Relaxed surfaces of Ca3AlN (Pm-3m)

Miller indices refer to the conventional cell with roughly a = 4.8 Å. A slab's termination, or an adsorbate's site, needn't be the most stable one. Unless it was free, the lattice is the bulk crystal's, which may come from another functional.

A (111) slab (8 Al, 24 Ca and 8 N atoms, net moment 6.2 μB), relaxed in r2SCAN with the first 18 atoms held:
40
Lattice="6.9217 0 0 0 11.9887 0 0 0 26.3231" pbc="T T F"
Al 0 0 11.749
Ca 3.461 0 11.749
Ca 1.73 2.997 11.749
Ca 5.191 2.997 11.749
Ca 0 5.994 11.749
Al 3.461 5.994 11.749
Ca 1.73 8.992 11.749
Ca 5.191 8.992 11.749
N 0 3.996 13.162
N 3.461 9.991 13.162
Ca 0 1.998 14.574
Al 3.461 1.998 14.574
Ca 1.73 4.995 14.574
Ca 5.191 4.995 14.574
Al 0 7.992 14.574
Ca 3.461 7.992 14.574
Ca 1.73 10.99 14.574
Ca 5.191 10.99 14.574
Al 3.461 9.895 8.841
Al 0 4.009 8.911
Ca 0 9.92 8.876
Ca 1.748 0.964 8.952
Ca 5.173 0.964 8.952
Ca 3.461 3.895 9.052
Ca 1.685 7.001 9.059
Ca 5.237 7.001 9.059
N 0 11.91 9.948
N 0 8.024 10.222
N 3.461 1.936 10.265
N 0 0.062 16.058
N 3.461 5.963 16.101
N 3.461 2.076 16.375
Ca 1.776 6.986 17.264
Ca 5.146 6.986 17.264
Ca 0 10.092 17.271
Ca 1.712 1.034 17.371
Ca 5.209 1.034 17.371
Ca 3.461 4.067 17.448
Al 3.461 9.978 17.412
Al 0 4.091 17.482

A (111) slab (4 Al, 12 Ca and 4 N atoms, net moment 2 μB), relaxed in r2SCAN with the first 10 atoms held:
20
Lattice="6.9217 0 0 3.4609 5.9944 0 0 0 24.9102" pbc="T T F"
N 6.922 3.996 10.336
Al 0 0 11.749
Ca 3.461 0 11.749
Ca 1.73 2.997 11.749
Ca 5.191 2.997 11.749
N 3.461 1.998 13.162
Ca 1.73 0.999 14.574
Ca 5.191 0.999 14.574
Ca 3.461 3.996 14.574
Al 6.922 3.996 14.574
Al 3.461 1.998 8.838
Ca 6.922 2.038 8.963
Ca 5.225 4.976 8.963
Ca 8.618 4.976 8.963
N 0 0 9.95
N 0 0 16.106
Ca 6.922 1.954 17.287
Ca 5.153 5.018 17.287
Ca 8.691 5.018 17.287
Al 3.461 1.998 17.37

A (211) slab (6 Al, 18 Ca and 6 N atoms, net moment 3.3 μB), relaxed in r2SCAN with the first 13 atoms held:
30
Lattice="6.9217 0 0 0 8.4773 0 0 0 27.0087" pbc="T T F"
N 0 1.413 11.506
Al 0 5.652 11.506
Ca 3.461 5.652 11.506
Ca 1.73 0 12.505
Ca 5.191 0 12.505
Ca 0 2.826 13.504
Al 3.461 2.826 13.504
N 3.461 7.064 13.504
Ca 1.73 5.652 14.503
Ca 5.191 5.652 14.503
Al 0 0 15.502
Ca 3.461 0 15.502
N 0 4.239 15.502
Ca 1.852 5.518 8.532
Ca 5.07 5.518 8.532
Al 3.461 8.363 9.437
N 3.461 4.32 9.617
Ca 0 8.395 9.593
N 0 6.038 9.731
Ca 1.835 2.735 10.518
Ca 5.087 2.735 10.518
Ca 1.74 2.83 16.402
Ca 5.181 2.83 16.402
Ca 0 5.45 17.455
Al 3.461 5.786 17.505
N 3.461 1.469 17.641
Ca 1.815 0.109 18.424
Ca 5.106 0.109 18.424
Al 0 2.646 19.25
Ca 3.461 3.136 19.278

A (100) slab (6 Al, 18 Ca and 6 N atoms, net moment 1.6 μB), relaxed in r2SCAN:
30
Lattice="6.9217 0 0 0 6.9217 0 0 0 29.7032" pbc="T T F"
Ca 5.583 1.678 7.576
Ca 5.583 5.243 7.576
N 5.128 3.461 8.736
Al 3.663 3.461 9.793
Al 0.047 0 9.911
Ca 3.311 0 10.034
Ca 0.241 3.461 10.049
N 3.53 0 12.304
N 0.077 3.461 12.346
Ca 5.298 1.705 12.436
Ca 5.298 5.216 12.436
Ca 1.806 1.723 12.477
Ca 1.806 5.198 12.477
Ca 0.079 3.461 14.848
Al 3.547 3.461 14.814
Al 0.086 0 14.889
Ca 3.54 0 14.855
Ca 5.267 1.738 17.226
Ca 5.267 5.184 17.226
Ca 1.837 1.756 17.267
Ca 1.837 5.166 17.267
N 3.538 0 17.357
N 0.069 3.461 17.399
Ca 3.702 0 19.654
Ca 6.772 3.461 19.669
Al 3.508 3.461 19.792
Al 0.202 0 19.91
N 1.667 0 20.967
Ca 2.122 1.782 22.127
Ca 2.122 5.139 22.127

A (221) slab (14 Al, 42 Ca and 14 N atoms, net moment 7.8 μB), relaxed in r2SCAN with the first 24 atoms held:
70
Lattice="10.9442 0 0 -4.3777 13.133 0 0 0 26.4402" pbc="T T F"
Ca 7.661 2.554 11.589
Al 6.567 5.837 11.589
Ca 5.472 9.12 11.589
Al 4.378 12.403 11.589
Ca 5.472 0 12.404
N -1.094 3.283 12.404
Ca 4.378 3.283 12.404
Ca 3.283 6.567 12.404
N -3.283 9.85 12.404
Ca 2.189 9.85 12.404
Al 2.189 0.73 13.22
Ca 1.094 4.013 13.22
Al 0 7.296 13.22
Ca -1.094 10.579 13.22
Ca 9.85 1.459 14.036
N 3.283 4.742 14.036
Ca 8.755 4.742 14.036
Ca 7.661 8.026 14.036
N 1.094 11.309 14.036
Ca 6.567 11.309 14.036
Al 6.567 2.189 14.852
Ca 5.472 5.472 14.852
Al 4.378 8.755 14.852
Ca 3.283 12.039 14.852
Ca 0.028 5.227 7.883
Ca -2.012 11.824 7.872
Ca 5.851 13.127 8.152
Al 8.623 2.962 8.311
Ca 7.846 6.495 8.282
Al 6.38 9.798 8.347
N 1.253 0.162 9.151
Ca 6.51 0.512 9.215
Ca 5.498 3.756 9.19
N -1.037 6.733 9.196
Ca 4.375 6.989 9.182
Ca 3.307 10.233 9.279
N 6.273 5.835 9.813
Ca 3.184 1.189 10.015
Al 2.244 4.51 10.013
Ca 0.992 7.718 9.964
Al 0.183 11.066 9.996
N 5.481 1.93 10.663
Ca 0.019 1.972 10.691
N 3.316 8.407 10.69
Ca -2.121 8.554 10.66
Ca -1.122 5.155 10.901
Ca -3.332 11.742 10.894
Ca 2.164 6.247 15.539
Ca 0.01 12.831 15.556
Ca 3.186 2.992 15.736
N 7.584 6.267 15.754
Ca 0.974 9.585 15.785
N 5.434 12.758 15.772
Ca 1.138 0.434 16.431
Al -0.228 3.658 16.445
Al -2.327 10.202 16.4
Ca -1.062 7.053 16.478
N 4.538 8.943 16.634
Ca 8.73 1.089 17.17
Ca 7.604 4.524 17.217
Ca 6.446 7.728 17.219
N 3.285 0.811 17.296
N 1.153 7.426 17.264
Ca 5.419 10.988 17.273
Al 4.419 5.193 18.089
Al 2.18 12.037 18.125
Ca 2.927 8.486 18.193
Ca 4.94 1.873 18.302
Ca 1.175 5.568 18.547
Ca -1.048 12.083 18.566
